Relaxed structures from a DFT study of ZrCp(NMe2)3 adsorbed on Si(111), with one H on each top Si atom

They can include metastable forms and reference structures, such as a clean host or a free molecule. Learned potentials proposed many of the starting structures, and made any amorphous part.

A slab (C11H41N3Si54Zr), relaxed in r2SCAN+rVV10 with the first 27 atoms held:
110
Lattice="11.531 0 0 -5.7655 9.9862 0 0 0 34" pbc="T T F"
H 1.922 1.11 5
H 5.766 1.11 5
H 9.609 1.11 5
H 0 4.438 5
H 3.844 4.438 5
H 7.687 4.438 5
H -1.922 7.767 5
H 1.922 7.767 5
H 5.766 7.767 5
Si 1.922 1.11 6.496
Si 5.766 1.11 6.496
Si 9.609 1.11 6.496
Si 0 4.438 6.496
Si 3.844 4.438 6.496
Si 7.687 4.438 6.496
Si -1.922 7.767 6.496
Si 1.922 7.767 6.496
Si 5.766 7.767 6.496
Si 0 0 7.28
Si 3.844 0 7.28
Si 7.687 0 7.28
Si -1.922 3.329 7.28
Si 1.922 3.329 7.28
Si 5.766 3.329 7.28
Si -3.844 6.657 7.28
Si 0 6.657 7.28
Si 3.844 6.657 7.28
Si 7.688 0 9.633
Si 1.923 3.329 9.627
Si 5.768 3.332 9.63
Si 9.605 3.327 9.626
Si -3.842 6.658 9.633
Si -0.002 6.656 9.63
Si 3.847 6.663 9.626
Si -5.761 9.983 9.63
Si -1.917 9.982 9.627
Si -0.003 2.219 10.402
Si 3.847 2.215 10.405
Si 7.686 2.218 10.423
Si -1.921 5.541 10.42
Si 1.927 5.551 10.402
Si 5.763 5.552 10.421
Si -3.836 8.878 10.423
Si 0.003 8.874 10.424
Si 3.847 8.879 10.423
Si -0.002 2.221 12.746
Si 1.931 5.551 12.747
Si 3.846 2.215 12.75
Si 7.682 2.222 12.779
Si -1.922 5.535 12.773
Si 5.761 5.557 12.774
Si -3.829 8.878 12.777
Si 0.002 8.868 12.779
Si 3.853 8.881 12.778
Si 1.918 1.123 13.513
Si 5.762 1.105 13.534
Si 9.612 1.117 13.532
Si 0.02 4.436 13.51
Si 3.84 4.428 13.515
Si 7.674 4.443 13.538
Si -1.915 7.746 13.539
Si 1.932 7.763 13.532
Si 5.781 7.778 13.539
H 5.752 1.116 15.032
H 9.629 1.121 15.03
H 1.891 1.187 15.005
H 0.088 4.425 15.002
H 3.803 4.383 15.007
H 7.627 4.477 15.031
H -1.918 7.68 15.031
H 1.929 7.746 15.03
H 5.829 7.802 15.033
H -1.981 3.983 16.112
H -2.406 9.604 16.087
H 4.487 6.382 16.182
H -1.447 5.58 16.646
H -4.045 9.232 16.632
H 5.644 5.151 16.698
C -1.885 4.641 16.989
C 5.041 5.992 17.048
H -0.521 8.332 16.996
C -3.011 9.338 16.967
H 7.512 3.022 17.053
H 4.599 8.602 17.084
N 8.361 4.87 17.609
N 5.876 7.018 17.632
N -2.537 8.115 17.573
H 2.812 0.211 17.658
H -1.172 4.151 17.673
H 4.288 5.61 17.758
C -1.133 8.208 17.903
C 7.719 3.621 17.953
C 5.093 8.185 17.976
Zr -3.768 6.679 18.404
H -0.784 7.303 18.409
H 5.721 8.975 18.395
H 6.762 3.794 18.455
H 8.342 3.002 18.619
H -0.915 9.066 18.561
H 4.302 7.956 18.709
H -1.521 6.074 20.637
H -2.42 8.605 20.625
H 7.887 4.442 20.72
C 7.853 5.52 20.704
H 5.67 5.959 20.748
C 6.689 6.317 20.721
C -2.556 6.384 20.661
C -3.029 7.714 20.657
C 7.09 7.675 20.689
H 6.431 8.53 20.697

A slab (C11H41N3Si54Zr), relaxed in r2SCAN+rVV10 with the first 27 atoms held:
110
Lattice="11.531 0 0 -5.7655 9.9862 0 0 0 34" pbc="T T F"
H 1.922 1.11 5
H 5.766 1.11 5
H 9.609 1.11 5
H 0 4.438 5
H 3.844 4.438 5
H 7.687 4.438 5
H -1.922 7.767 5
H 1.922 7.767 5
H 5.766 7.767 5
Si 1.922 1.11 6.496
Si 5.766 1.11 6.496
Si 9.609 1.11 6.496
Si 0 4.438 6.496
Si 3.844 4.438 6.496
Si 7.687 4.438 6.496
Si -1.922 7.767 6.496
Si 1.922 7.767 6.496
Si 5.766 7.767 6.496
Si 0 0 7.28
Si 3.844 0 7.28
Si 7.687 0 7.28
Si -1.922 3.329 7.28
Si 1.922 3.329 7.28
Si 5.766 3.329 7.28
Si -3.844 6.657 7.28
Si 0 6.657 7.28
Si 3.844 6.657 7.28
Si 7.689 0.002 9.629
Si 11.528 0 9.627
Si -1.92 3.332 9.634
Si 1.921 3.326 9.629
Si 5.77 3.327 9.629
Si -3.837 6.653 9.629
Si -0.001 6.655 9.631
Si 3.843 6.656 9.626
Si -1.922 9.984 9.625
Si 0 2.217 10.42
Si 3.847 2.216 10.408
Si 7.692 2.219 10.424
Si -1.918 5.547 10.44
Si 1.923 5.546 10.412
Si 5.767 5.549 10.405
Si -3.845 8.874 10.403
Si 0.002 8.877 10.409
Si 3.843 8.873 10.414
Si -3.847 8.873 12.748
Si 0.003 2.215 12.774
Si 3.849 2.214 12.756
Si 7.693 2.22 12.78
Si -1.911 5.547 12.806
Si 1.922 5.543 12.762
Si 5.769 5.549 12.751
Si 0.001 8.879 12.757
Si 3.841 8.868 12.764
Si 1.93 1.1 13.514
Si 5.769 1.108 13.53
Si 9.614 1.096 13.532
Si 3.851 4.435 13.505
Si 7.68 4.443 13.537
Si -1.923 7.784 13.525
Si 1.915 7.761 13.523
Si 5.768 7.764 13.524
Si 0.02 4.427 13.553
H 1.951 1.077 15.008
H 5.757 1.103 15.026
H 9.618 1.063 15.027
H 0.095 4.404 15.05
H 3.867 4.428 14.997
H 7.622 4.455 15.03
H 1.897 7.763 15.017
H 5.779 7.762 15.02
H -1.936 7.853 15.017
H -1.917 3.331 16.049
H -1.603 5.753 15.973
H 3.507 6.729 16.447
H 3.005 3.023 16.597
H 0.623 1.831 16.805
C -1.831 3.424 17.145
C -1.431 5.757 17.061
H 3.853 5.154 17.169
H -0.73 6.571 17.271
H 1.604 8.07 17.332
C 3.476 6.152 17.386
H 10.021 2.461 17.541
C 2.491 2.797 17.52
H 8.684 3.622 17.521
N -0.923 4.48 17.517
H -2.392 6.009 17.538
C 1.236 2.162 17.63
N 2.142 6.106 17.941
H 4.182 6.641 18.077
C 1.699 7.459 18.243
Zr 0.879 4.555 18.534
C 2.947 3.094 18.828
H 0.733 7.456 18.752
H 2.417 7.972 18.902
C 0.911 2.065 19.002
H 3.872 3.59 19.081
H 0.006 1.644 19.416
C 1.972 2.638 19.745
H -1.868 4.925 20.093
N 0.174 5.319 20.317
H 2.021 2.721 20.82
C -1.164 5.25 20.86
H 2.133 5.826 20.884
H -1.493 6.232 21.234
C 1.126 5.771 21.309
H -1.232 4.548 21.707
H 0.872 6.776 21.68
H 1.165 5.104 22.185

A slab (C11H41N3Si54Zr), relaxed in r2SCAN+rVV10 with the first 27 atoms held:
110
Lattice="11.531 0 0 -5.7655 9.9862 0 0 0 34" pbc="T T F"
H 1.922 1.11 5
H 5.766 1.11 5
H 9.609 1.11 5
H 0 4.438 5
H 3.844 4.438 5
H 7.687 4.438 5
H -1.922 7.767 5
H 1.922 7.767 5
H 5.766 7.767 5
Si 1.922 1.11 6.496
Si 5.766 1.11 6.496
Si 9.609 1.11 6.496
Si 0 4.438 6.496
Si 3.844 4.438 6.496
Si 7.687 4.438 6.496
Si -1.922 7.767 6.496
Si 1.922 7.767 6.496
Si 5.766 7.767 6.496
Si 0 0 7.28
Si 3.844 0 7.28
Si 7.687 0 7.28
Si -1.922 3.329 7.28
Si 1.922 3.329 7.28
Si 5.766 3.329 7.28
Si -3.844 6.657 7.28
Si 0 6.657 7.28
Si 3.844 6.657 7.28
Si 3.844 0.003 9.63
Si 11.526 0 9.629
Si 1.923 3.325 9.633
Si 5.761 3.325 9.631
Si 9.608 3.327 9.627
Si 0.004 6.654 9.629
Si 3.839 6.654 9.631
Si 7.683 6.657 9.622
Si 1.921 9.984 9.629
Si -0.002 2.218 10.418
Si 3.842 2.217 10.437
Si 7.687 2.216 10.414
Si -1.925 5.55 10.397
Si 1.922 5.54 10.429
Si 5.765 5.545 10.41
Si -3.844 8.875 10.402
Si -0.001 8.874 10.413
Si 3.841 8.873 10.42
Si -1.929 5.553 12.739
Si -3.845 8.873 12.746
Si -0.008 2.218 12.771
Si 3.84 2.217 12.8
Si 7.688 2.216 12.764
Si 1.922 5.534 12.787
Si 5.765 5.543 12.758
Si -0.002 8.871 12.763
Si 3.838 8.871 12.775
Si 1.907 1.095 13.529
Si 5.773 1.1 13.533
Si 9.605 1.104 13.535
Si -0.024 4.442 13.523
Si 7.692 4.438 13.514
Si -1.928 7.764 13.519
Si 1.914 7.756 13.53
Si 5.77 7.763 13.511
Si 3.857 4.442 13.557
H 1.867 1.036 15.021
H 5.805 1.084 15.029
H 9.603 1.109 15.032
H 7.719 4.449 15.008
H -0.103 4.467 15.013
H -1.935 7.756 15.015
H 1.897 7.754 15.024
H 5.792 7.772 15.005
H 3.92 4.481 15.054
H 1.92 3.552 15.813
H 3.815 2.033 16.141
H 3.5 8.498 16.507
H 6.396 6.154 16.576
H 6.24 3.493 16.784
C 1.885 3.732 16.9
H 1.541 4.76 17.041
C 3.646 2.179 17.221
H 5.033 7.996 17.226
H 1.117 3.056 17.309
H 1.388 7.449 17.316
C 3.977 8.156 17.438
H 2.908 1.422 17.529
N 3.179 3.513 17.508
C 6.354 5.594 17.499
C 6.276 4.19 17.608
H 4.58 1.963 17.74
N 3.356 6.956 17.948
C 1.952 7.213 18.232
H 3.895 8.988 18.156
Zr 4.043 5.084 18.543
H 1.478 6.349 18.706
C 6.353 6.136 18.808
H 1.835 8.067 18.917
C 6.218 3.86 18.982
H 6.392 7.185 19.063
H 6.14 2.866 19.398
C 6.271 5.064 19.725
H 2.406 2.894 20.157
N 3.061 4.87 20.348
H 6.244 5.147 20.801
C 2.487 3.673 20.916
H 3.573 6.838 20.874
H 1.48 3.865 21.317
C 3.149 5.935 21.323
H 3.091 3.279 21.75
H 2.155 6.199 21.718
H 3.777 5.662 22.187

A slab (C11H41N3Si54Zr), relaxed in r2SCAN+rVV10 with the first 27 atoms held:
110
Lattice="11.531 0 0 -5.7655 9.9862 0 0 0 34" pbc="T T F"
H 1.922 1.11 5
H 5.766 1.11 5
H 9.609 1.11 5
H 0 4.438 5
H 3.844 4.438 5
H 7.687 4.438 5
H -1.922 7.767 5
H 1.922 7.767 5
H 5.766 7.767 5
Si 1.922 1.11 6.496
Si 5.766 1.11 6.496
Si 9.609 1.11 6.496
Si 0 4.438 6.496
Si 3.844 4.438 6.496
Si 7.687 4.438 6.496
Si -1.922 7.767 6.496
Si 1.922 7.767 6.496
Si 5.766 7.767 6.496
Si 0 0 7.28
Si 3.844 0 7.28
Si 7.687 0 7.28
Si -1.922 3.329 7.28
Si 1.922 3.329 7.28
Si 5.766 3.329 7.28
Si -3.844 6.657 7.28
Si 0 6.657 7.28
Si 3.844 6.657 7.28
Si 0.002 0.002 9.629
Si 3.842 0.002 9.628
Si 7.684 0.005 9.625
Si -1.919 3.327 9.632
Si 1.922 3.326 9.63
Si 5.77 3.331 9.633
Si -3.844 6.658 9.63
Si -0.001 6.657 9.629
Si 3.846 6.654 9.626
Si 0.002 2.219 10.428
Si 3.848 2.221 10.417
Si 7.691 2.22 10.426
Si -1.923 5.547 10.416
Si 1.923 5.545 10.409
Si 5.767 5.55 10.426
Si -3.842 8.876 10.419
Si 0 8.879 10.409
Si 3.84 8.876 10.392
Si 3.837 8.877 12.73
Si 0.004 2.217 12.787
Si 3.851 2.222 12.769
Si 7.697 2.219 12.783
Si -1.922 5.548 12.767
Si 1.923 5.546 12.757
Si 5.767 5.556 12.783
Si -3.843 8.876 12.771
Si -0.001 8.879 12.756
Si 1.935 1.107 13.533
Si 5.771 1.108 13.532
Si 9.616 1.09 13.531
Si 0.002 4.446 13.53
Si 3.844 4.441 13.532
Si 7.69 4.441 13.542
Si -1.916 7.767 13.527
Si 1.921 7.767 13.505
Si 5.75 7.787 13.519
H 9.633 1.003 15.023
H 1.963 1.093 15.027
H 5.766 1.096 15.03
H 3.833 4.443 15.03
H 7.697 4.443 15.039
H 0.007 4.484 15.025
H -1.89 7.765 15.022
H 1.916 7.763 14.999
H 5.693 7.858 15.008
H -0.024 2.36 16.155
H -4.042 7.008 16.231
H 9.123 2.537 16.537
H 3.769 7.109 16.57
H -3.069 9.231 16.793
H 2.275 9.31 16.86
H 6.004 6.489 17.034
C 0.072 2.029 17.201
C 6.946 7.015 17.19
H 0.979 1.42 17.259
C 9.26 2.123 17.548
C 3.521 7.585 17.507
N 10.434 1.288 17.63
N -4.797 8.36 17.674
C 2.727 8.742 17.66
H 8.358 1.568 17.807
H 0.235 2.929 17.816
C -3.513 9.036 17.782
H 7.556 6.426 17.895
H 9.335 2.985 18.23
H 2.157 0.003 18.308
H -2.792 8.427 18.348
Zr 5.092 9.408 18.433
C 3.945 7.171 18.794
H 4.576 6.323 19.013
C 2.661 9.048 19.04
H 2.141 9.884 19.484
C 3.41 8.073 19.742
N 0.165 0.077 20.206
H -0.645 2.007 20.245
H -4.669 8.206 20.516
H 3.556 8.034 20.811
C -0.13 1.306 20.906
C -4.891 9.131 21.056
H 0.79 1.79 21.266
H -3.934 9.553 21.4
H 10.764 1.139 21.79
H 6.063 8.867 21.958

The free adsorbate (C11H23N3Zr), relaxed in r2SCAN+rVV10:
38
C11H23N3Zr
Zr 0.01 -0.041 0.258
C 0.42 1.034 2.576
C 1.347 -0.032 2.47
C 0.622 -1.242 2.442
C -0.755 -0.925 2.509
C -0.877 0.484 2.602
H 0.662 2.086 2.613
H 2.422 0.059 2.418
H 1.042 -2.233 2.356
H -1.574 -1.629 2.502
H -1.804 1.034 2.663
C 1.095 1.639 -1.872
N 1.337 1.362 -0.464
C 2.388 2.209 0.042
H 0.797 2.686 -2.036
H 1.995 1.454 -2.477
H 0.295 1.005 -2.268
H 2.135 3.276 -0.063
H 3.328 2.052 -0.507
H 2.581 2.01 1.095
C -2.375 1.793 -0.255
N -1.819 0.494 -0.555
C -2.743 -0.321 -1.307
H -2.645 2.338 -1.173
H -3.287 1.729 0.363
H -1.652 2.412 0.286
H -3.681 -0.503 -0.757
H -3.022 0.161 -2.258
H -2.297 -1.288 -1.544
C 1.543 -2.004 -1.676
N 0.455 -1.783 -0.749
C -0.222 -3.019 -0.426
H 2.056 -1.067 -1.896
H 1.181 -2.427 -2.625
H 2.285 -2.709 -1.271
H -0.662 -3.483 -1.321
H 0.46 -3.76 0.023
H -1.039 -2.848 0.282
